Relaxed structures from a DFT study of gaseous BCl3(NCMe); name: (acetonitrile)trichloroboron

They can include metastable forms and fragments. An ion may have rearranged or come apart. Learned potentials proposed many of the starting structures.

The neutral form of BCl3(NCMe) (1 B, 2 C, 3 Cl, 3 H and 1 N atoms, singlet), relaxed in ωB97X-D3(BJ):
10
pbc="F F F"
B -0.632 1.003 1.712
Cl -1.944 -0.047 2.413
Cl -1.228 2.617 1.117
Cl 0.852 1.115 2.761
C 0.643 -1.02 -1.741
C 0.2 -0.32 -0.547
N -0.146 0.228 0.388
H 0.128 -1.979 -1.804
H 0.408 -0.415 -2.618
H 1.72 -1.182 -1.681

The cation of BCl3(NCMe) (1 B, 2 C, 3 Cl, 3 H and 1 N atoms, charge +1, doublet), relaxed in ωB97X-D3(BJ):
10
pbc="F F F"
B -0.447 0.954 1.68
Cl -1.935 0.15 2.477
Cl -1.606 2.372 1.301
Cl 0.959 1.268 2.666
C 0.647 -1.029 -1.764
C 0.23 -0.334 -0.567
N -0.099 0.214 0.378
H -0.113 -1.768 -2.03
H 0.761 -0.302 -2.572
H 1.602 -1.524 -1.57

The anion of BCl3(NCMe) (1 B, 2 C, 3 Cl, 3 H and 1 N atoms, charge -1, doublet), relaxed in ωB97X-D3(BJ):
10
pbc="F F F"
B -0.725 0.247 1.723
Cl -0.969 -1.36 2.657
Cl -2.41 1.004 1.385
Cl 0.263 1.439 2.781
C 0.809 -0.277 -1.855
C -0.119 0.077 -0.724
N 0.061 -0.043 0.474
H 0.331 -1.02 -2.5
H 1 0.61 -2.464
H 1.759 -0.676 -1.478

The neutral form of BCl2(NCMe) (1 B, 2 C, 2 Cl, 3 H and 1 N atoms, doublet), relaxed in ωB97X-D3(BJ):
9
pbc="F F F"
B 1.672 1.206 0.022
Cl 1.978 2.291 -1.328
Cl 2.924 0.931 1.227
C -1.436 -1.061 -0.033
C -0.669 0.159 0.333
N 0.454 0.549 0.124
H -1.772 -1.558 0.879
H -2.326 -0.769 -0.594
H -0.827 -1.747 -0.63

The cation of BCl2(NCMe) (1 B, 2 C, 2 Cl, 3 H and 1 N atoms, charge +1, singlet), relaxed in ωB97X-D3(BJ):
9
pbc="F F F"
B 1.778 1.352 0.075
Cl 1.889 2.51 -1.165
Cl 2.856 1.094 1.365
C -1.483 -1.124 -0.062
C -0.335 -0.251 -0.014
N 0.575 0.439 0.025
H -1.834 -1.303 0.957
H -2.267 -0.649 -0.658
H -1.181 -2.068 -0.523

The anion of BCl2(NCMe) (1 B, 2 C, 2 Cl, 3 H and 1 N atoms, charge -1, singlet), relaxed in ωB97X-D3(BJ):
9
pbc="F F F"
B -0.99 0.752 -1.387
Cl -0.185 1.243 -2.95
Cl -2.779 0.429 -1.552
C 0.882 -0.693 1.224
C 0.266 0.663 0.881
N -0.339 0.665 -0.232
H 0.714 -1.465 0.455
H 1.959 -0.56 1.38
H 0.472 -1.034 2.181
